Relaxed point defects in Ti2NbTaC4 (I-4m2)

Each is one defect in a periodic cell, named by the atoms that it adds and removes. Nearby atoms may have rearranged, and its site needn't be the most stable one. Unless it was free, the lattice is the bulk crystal's, which may come from another functional.

Cu in place of one Ti atom (C40CuNb10Ta10Ti19), relaxed in PBEsol:
80
Lattice="-8.7438 4.3719 0 -4.3719 -8.7438 0 4.3719 0 8.7579" pbc="T T T"
Ti -4.376 -8.728 0.004
Nb -6.531 -6.555 0.02
Ti -8.743 -4.366 0.016
Ti -4.367 -4.384 0
Nb -10.952 -2.188 0.007
C -8.74 -2.19 0.012
C -4.369 -2.178 0.014
Nb -2.183 -2.186 0.003
Ti -4.365 0.005 0.008
C -8.747 2.18 0.015
Nb -6.575 2.192 0.004
C -4.374 2.19 0.021
C -6.602 -6.557 2.213
Ta -10.959 -4.354 2.182
C -8.743 -4.372 2.158
Ta -6.529 -4.389 2.183
Ta -2.205 -4.394 2.182
C -4.37 -4.321 2.157
C -10.887 -2.186 2.209
Ti -8.708 -2.194 2.186
C -6.555 -2.185 2.214
C -2.187 -2.185 2.217
Ti -4.364 -2.148 2.185
C 0 -0.051 2.159
C -8.743 -0.005 2.156
Ta -6.558 0 2.186
C -4.372 0.004 2.162
Ta -2.168 0.022 2.187
Ti -8.754 2.148 2.185
C -6.56 2.185 2.218
Ti -4.407 2.195 2.198
Cu -4.389 -6.569 2.366
C -8.739 -2.19 4.349
Ti -6.543 -6.554 4.373
C -4.371 -6.557 4.437
Ti -2.203 -6.56 4.36
Nb -8.745 -4.376 4.362
C -6.551 -4.378 4.39
Nb -4.368 -4.384 4.362
C -2.19 -4.378 4.389
Nb -0.005 -4.377 4.371
Ti -6.543 -2.191 4.37
C -4.368 -2.184 4.362
Ti -2.189 -2.186 4.368
C -0.004 -2.188 4.36
C -6.557 0.002 4.394
Nb -4.367 0.013 4.382
C -2.182 0.008 4.395
Nb -0.001 0.008 4.366
C 2.18 0.004 4.39
Ti -6.568 2.19 4.376
C -4.377 2.188 4.361
C -2.183 -6.558 6.541
Ta -8.745 -2.188 6.525
C -6.558 -2.188 6.532
C -2.185 -2.186 6.536
C -6.559 2.187 6.537
C -2.187 2.187 6.545
Ta -4.369 -6.557 6.605
C -8.744 -4.372 6.587
Ti -6.559 -4.371 6.569
C -4.371 -4.371 6.598
Ti -2.185 -4.379 6.568
C 0.001 -4.372 6.587
Ta -4.374 -2.187 6.57
Ta 0.001 -2.188 6.566
Ti -6.563 -0.004 6.569
C -4.372 0 6.596
Ti -2.182 0.003 6.568
C 0.001 0.001 6.599
Ti 2.186 0.007 6.57
Ta -4.372 2.189 6.567
C 0.002 -6.557 8.713
C -6.567 -4.368 8.74
C -2.177 -4.374 8.739
C -6.562 -0.004 8.736
C -2.186 0 8.738
C 2.193 0.004 8.741
Nb -2.175 -2.192 8.755
Ti -4.378 -0.013 8.755

Cu in place of one Ta atom (C40CuNb10Ta9Ti20), relaxed in PBEsol:
80
Lattice="-8.7438 4.3719 0 -4.3719 -8.7438 0 4.3719 0 8.7579" pbc="T T T"
C -4.369 -6.56 0.011
C -8.737 -2.18 0.018
C -4.371 -2.19 0.019
Nb -2.199 -2.177 0.006
Ti -8.732 0.02 0.004
C -8.741 2.192 0.019
C -4.37 2.187 0.076
Ti -4.374 -6.558 2.147
C -6.557 -6.556 2.216
C -2.181 -6.557 2.214
Ta -10.927 -4.37 2.19
C -8.741 -4.37 2.17
Ta -6.555 -4.38 2.19
C -4.37 -4.372 2.16
Ta -2.189 -4.373 2.192
Ti -8.74 -2.188 2.192
C -6.553 -2.185 2.221
Ti -4.369 -2.185 2.196
C -2.183 -2.184 2.223
C -8.74 0.003 2.162
Ta -6.548 0.007 2.189
C -4.368 0.001 2.171
Ta -2.182 0.011 2.191
C 0.003 0.002 2.159
Ti -8.738 2.193 2.188
C -6.556 2.19 2.224
Ti -4.366 2.191 2.236
C -4.369 -6.556 4.303
C -2.191 -8.733 4.403
Ti -6.525 -6.553 4.404
Ti -2.212 -6.559 4.391
Nb -8.74 -4.366 4.397
C -6.547 -4.377 4.403
Nb -4.367 -4.399 4.405
C -2.188 -4.38 4.401
C -8.737 -2.186 4.362
Ti -6.537 -2.191 4.38
C -4.366 -2.184 4.367
Ti -2.18 -2.184 4.391
C 0 -2.184 4.366
Nb -8.747 -0.015 4.376
C -6.555 0.001 4.396
Nb -4.361 0.013 4.388
C -2.176 0.012 4.405
Nb 0.001 0.035 4.406
Ti -6.575 2.195 4.388
C -4.372 2.19 4.371
Cu -4.372 -6.561 6.472
C -2.158 -6.556 6.549
C -6.554 -2.182 6.541
C -2.182 -2.184 6.542
C -6.555 2.186 6.545
C -8.741 -4.37 6.6
Ti -6.51 -4.399 6.574
Ti -2.213 -4.407 6.57
C 0.003 -4.372 6.597
C -4.369 -4.34 6.593
Ta -8.714 -2.197 6.559
Ta -4.354 -2.155 6.575
Ta -0.01 -2.213 6.574
Ti -6.555 0.002 6.571
C -4.37 0.004 6.601
Ti -2.151 0.039 6.575
C 0.002 -0.03 6.595
Ti 2.145 0.029 6.574
Ta -4.395 2.2 6.572
C -2.208 2.188 6.551
Nb -2.223 -6.559 8.726
Ti -8.741 -4.374 8.74
C -6.542 -4.375 8.738
Ti -4.365 -4.396 8.746
C -2.193 -4.377 8.738
C -6.555 0.002 8.746
C -2.174 0.008 8.741
Ti -0.001 0.025 8.749
C 2.177 0.006 8.739
Nb -2.145 2.19 8.738
Ti -0.006 -4.383 8.75
Nb -6.535 -2.19 8.755
Nb -2.185 -2.185 8.755

Cu in place of one Nb atom (C40CuNb9Ta10Ti20), relaxed in PBEsol:
80
Lattice="-8.7438 4.3719 0 -4.3719 -8.7438 0 4.3719 0 8.7579" pbc="T T T"
Nb -6.555 -6.566 0.001
C -4.37 -6.556 0.011
Ti -8.743 -4.375 0.002
Nb -10.934 -2.189 0.003
C -8.741 -2.185 0.019
Nb -6.548 -2.18 -0.001
C -4.367 -2.183 0.022
Nb -2.182 -2.173 0.002
Ti -8.741 0.004 0
Ti -4.364 0.004 0.045
C -8.74 2.188 0.011
Nb -6.554 2.188 0.002
C -4.369 2.187 0.022
C 0.004 0.002 2.123
C -6.544 -6.56 2.224
Ti -4.366 -6.579 2.201
C -2.191 -6.562 2.221
Ta -10.959 -4.373 2.209
C -8.742 -4.374 2.163
Ta -6.541 -4.376 2.186
C -4.366 -4.367 2.163
Ta -2.181 -4.369 2.195
Ti -8.748 -2.202 2.187
C -6.555 -2.185 2.217
Ti -4.361 -2.172 2.199
C -2.174 -2.178 2.225
Ti 0 -2.158 2.204
C -8.744 -0.001 2.163
Ta -6.571 0.007 2.194
C -4.367 0.005 2.17
Ta -2.149 0.004 2.221
C -6.566 2.192 2.224
Ti -4.368 2.192 2.209
Ti -2.211 -6.589 4.377
C -4.368 -6.535 4.366
C -10.912 -4.371 4.391
Nb -8.711 -4.38 4.378
C -6.554 -4.37 4.394
C -2.183 -4.37 4.396
Nb -4.359 -4.337 4.377
C -8.741 -2.187 4.361
Ti -6.554 -2.185 4.38
C -4.368 -2.183 4.365
Ti -2.156 -2.151 4.382
C 0.003 -2.204 4.37
Nb -8.752 -0.032 4.374
C -6.555 0.001 4.398
Nb -4.399 0.012 4.391
C -2.197 0.002 4.393
Cu 0.005 0.006 4.397
Ti -6.594 2.214 4.379
C -4.368 2.188 4.362
Ti -2.144 2.163 4.379
Ta -4.367 -6.586 6.547
C -2.189 -6.566 6.535
C -6.555 -2.184 6.543
C -2.179 -2.176 6.539
Ta 0.002 -2.159 6.548
Ti 2.158 0 6.547
C -6.561 2.194 6.536
C -2.176 2.179 6.536
C -8.739 -4.373 6.592
Ti -6.535 -4.377 6.564
C -4.366 -4.371 6.595
Ti -2.186 -4.371 6.561
C 0 -4.369 6.594
Ta -8.748 -2.193 6.563
Ta -4.364 -2.17 6.574
Ti -6.572 0.008 6.572
C -4.371 0.005 6.599
Ti -2.153 0.004 6.561
C 0.003 0.001 6.639
Ta -4.369 2.184 6.554
Ti -8.743 -4.373 8.718
C -6.555 -4.372 8.739
C -2.183 -4.371 8.739
C -6.556 0.003 8.741
C -2.183 0.002 8.748
C 2.19 0.002 8.746
Ti 0.003 -4.368 8.755

Cu in place of one C atom (C39CuNb10Ta10Ti20), relaxed in PBEsol:
80
Lattice="-8.7438 4.3719 0 -4.3719 -8.7438 0 4.3719 0 8.7579" pbc="T T T"
Ti -8.74 -4.352 0.009
C -8.739 -2.185 0.024
Nb -6.561 -2.188 0.005
C -4.372 -2.186 0.024
Nb -2.183 -2.184 0.003
Ti -8.745 0 0.003
Ti -4.373 -0.023 0.011
C -8.748 2.185 0.025
Nb -6.577 2.193 0.011
C -4.375 2.188 0.046
Ti -4.37 -6.559 1.968
C -6.558 -6.559 2.222
C -2.183 -6.556 2.216
Ta -10.945 -4.36 2.203
C -8.744 -4.372 2.161
Ta -6.54 -4.387 2.204
C -4.372 -4.367 2.155
Ta -2.201 -4.387 2.204
Ti -8.736 -2.189 2.165
C -6.559 -2.18 2.217
Ti -4.371 -2.172 2.162
C -2.186 -2.187 2.213
C -8.742 -0.001 2.159
Ta -6.559 0.004 2.191
C -4.376 0 2.161
Ta -2.173 0.016 2.205
C 0.002 -0.006 2.156
Ti -8.748 2.175 2.163
C -6.557 2.181 2.221
Ti -4.379 2.188 2.171
Cu -4.374 -6.558 4.286
Ti -2.006 -6.558 4.38
Nb -8.744 -4.372 4.382
C -6.556 -4.367 4.399
C -2.186 -4.373 4.4
Nb 0.007 -4.359 4.385
Nb -4.37 -4.185 4.385
C -8.719 -2.189 4.357
Ti -6.577 -2.174 4.381
C -4.369 -2.151 4.365
Ti -2.185 -2.186 4.383
C -0.003 -2.22 4.364
Nb -0.002 -0.186 4.384
C -6.558 0 4.398
Nb -4.379 -0.013 4.384
C -2.186 0.001 4.399
C 2.183 -0.006 4.399
Ti -6.539 2.174 4.383
C -4.397 2.189 4.367
Ti -2.368 2.186 4.384
C -2.189 -6.557 6.533
C -6.556 -2.178 6.539
C -6.559 2.177 6.546
C -2.187 2.183 6.542
Ta 0.006 -6.559 6.581
C -8.744 -4.373 6.6
Ti -6.542 -4.384 6.557
C -4.374 -4.37 6.602
Ti -2.201 -4.387 6.556
C 0.007 -4.375 6.602
Ta -4.368 -2.174 6.598
C -2.186 -2.184 6.552
Ta 0 -2.2 6.599
Ti -6.556 -0.002 6.573
C -4.376 0.004 6.606
Ti -2.171 0.015 6.559
C 0.001 -0.003 6.603
Ti 2.167 0.013 6.557
Ta -4.38 2.187 6.594
Ta -4.374 -6.556 6.728
C 0.004 -6.561 8.737
C -6.557 -4.372 8.742
C -2.186 -4.366 8.744
Ti 0.003 -4.35 8.745
Nb -6.539 -2.192 8.747
C -6.553 0.003 8.741
C -2.19 -0.002 8.748
C 2.185 -0.006 8.742
Ti -4.376 4.353 8.745
Nb -2.185 -6.558 8.755
